Relaxed crystal structures

La3O4F (R-3m), relaxed in r2SCAN:
{"group": "R-3m", "cell": {"a": 4.044, "c": 33.473}, "sites": [["La", "3a", 0, 0, 0], ["La", "6c", 0, 0, 0.428], ["O", "6c", 0, 0, 0.0866], ["O", "6c", 0, 0, 0.3608], ["F", "3b", 0, 0, 0.5]]}

La3O4F (R-3m), relaxed in r2SCAN:
{"group": "R-3m", "cell": {"a": 3.975, "c": 56.844}, "sites": [["La", "6c", 0, 0, 0.3063], ["La", "6c", 0, 0, 0.4126], ["La", "6c", 0, 0, 0.1997], ["O", "6c", 0, 0, 0.3491], ["O", "6c", 0, 0, 0.0532], ["O", "6c", 0, 0, 0.2426], ["O", "6c", 0, 0, 0.4554], ["F", "6c", 0, 0, 0.1535]]}

La3O4F (R-3m), relaxed in r2SCAN:
{"group": "R-3m", "cell": {"a": 4.048, "c": 28.056}, "sites": [["La", "3a", 0, 0, 0], ["La", "6c", 0, 0, 0.2223], ["O", "6c", 0, 0, 0.1003], ["O", "6c", 0, 0, 0.301], ["F", "3b", 0, 0, 0.5]]}

La3O4F (Cmcm), relaxed in r2SCAN:
{"group": "Cmcm", "cell": {"a": 3.905, "b": 13.589, "c": 10.679}, "sites": [["La", "4c", 0, 0.0728, 0.25], ["La", "8f", 0, 0.3649, 0.0478], ["O", "8f", 0, 0.1827, 0.0654], ["O", "8f", 0, 0.4702, 0.6227], ["F", "4c", 0, 0.8784, 0.25]]}

La3O4F (P-1), relaxed in r2SCAN:
{"group": "P-1", "cell": {"a": 6.952, "b": 6.985, "c": 7.06, "alpha": 60.82, "beta": 80.44, "gamma": 72.03}, "sites": [["La", "2i", 0.209, 0.4026, 0.1875], ["La", "2i", 0.2281, 0.7847, 0.4547], ["La", "2i", 0.2463, 0.1059, 0.846], ["O", "2i", 0.1341, 0.1058, 0.5329], ["O", "2i", 0.1461, 0.783, 0.1384], ["O", "2i", 0.1456, 0.4931, 0.816], ["O", "2i", 0.3909, 0.063, 0.168], ["F", "2i", 0.397, 0.3797, 0.4731]]}

La3O4F (R-3m), relaxed in r2SCAN:
{"group": "R-3m", "cell": {"a": 3.975, "c": 227.404}, "sites": [["La", "6c", 0, 0, 0.6734], ["La", "6c", 0, 0, 0.3532], ["La", "6c", 0, 0, 0.7], ["La", "6c", 0, 0, 0.3798], ["La", "6c", 0, 0, 0.7266], ["La", "6c", 0, 0, 0.4063], ["La", "6c", 0, 0, 0.7532], ["La", "6c", 0, 0, 0.4329], ["La", "6c", 0, 0, 0.7798], ["La", "6c", 0, 0, 0.1297], ["La", "6c", 0, 0, 0.4767], ["La", "6c", 0, 0, 0.8265], ["O", "6c", 0, 0, 0.3373], ["O", "6c", 0, 0, 0.6893], ["O", "6c", 0, 0, 0.3639], ["O", "6c", 0, 0, 0.7159], ["O", "6c", 0, 0, 0.3904], ["O", "6c", 0, 0, 0.7425], ["O", "6c", 0, 0, 0.417], ["O", "6c", 0, 0, 0.7691], ["O", "6c", 0, 0, 0.4436], ["O", "6c", 0, 0, 0.4659], ["O", "6c", 0, 0, 0.1404], ["O", "6c", 0, 0, 0.1627], ["O", "6c", 0, 0, 0.0133], ["O", "6c", 0, 0, 0.0399], ["O", "6c", 0, 0, 0.0665], ["O", "6c", 0, 0, 0.0931], ["F", "6c", 0, 0, 0.7914], ["F", "6c", 0, 0, 0.1181], ["F", "6c", 0, 0, 0.4882], ["F", "6c", 0, 0, 0.815]]}

La2O3 (Ia-3), no spin, relaxed in r2SCAN:
{"group": "Ia-3", "cell": {"a": 11.378}, "sites": [["La", "8b", 0.25, 0.25, 0.25], ["La", "24d", 0.9711, 0, 0.25], ["O", "48e", 0.3893, 0.1481, 0.3785]]}
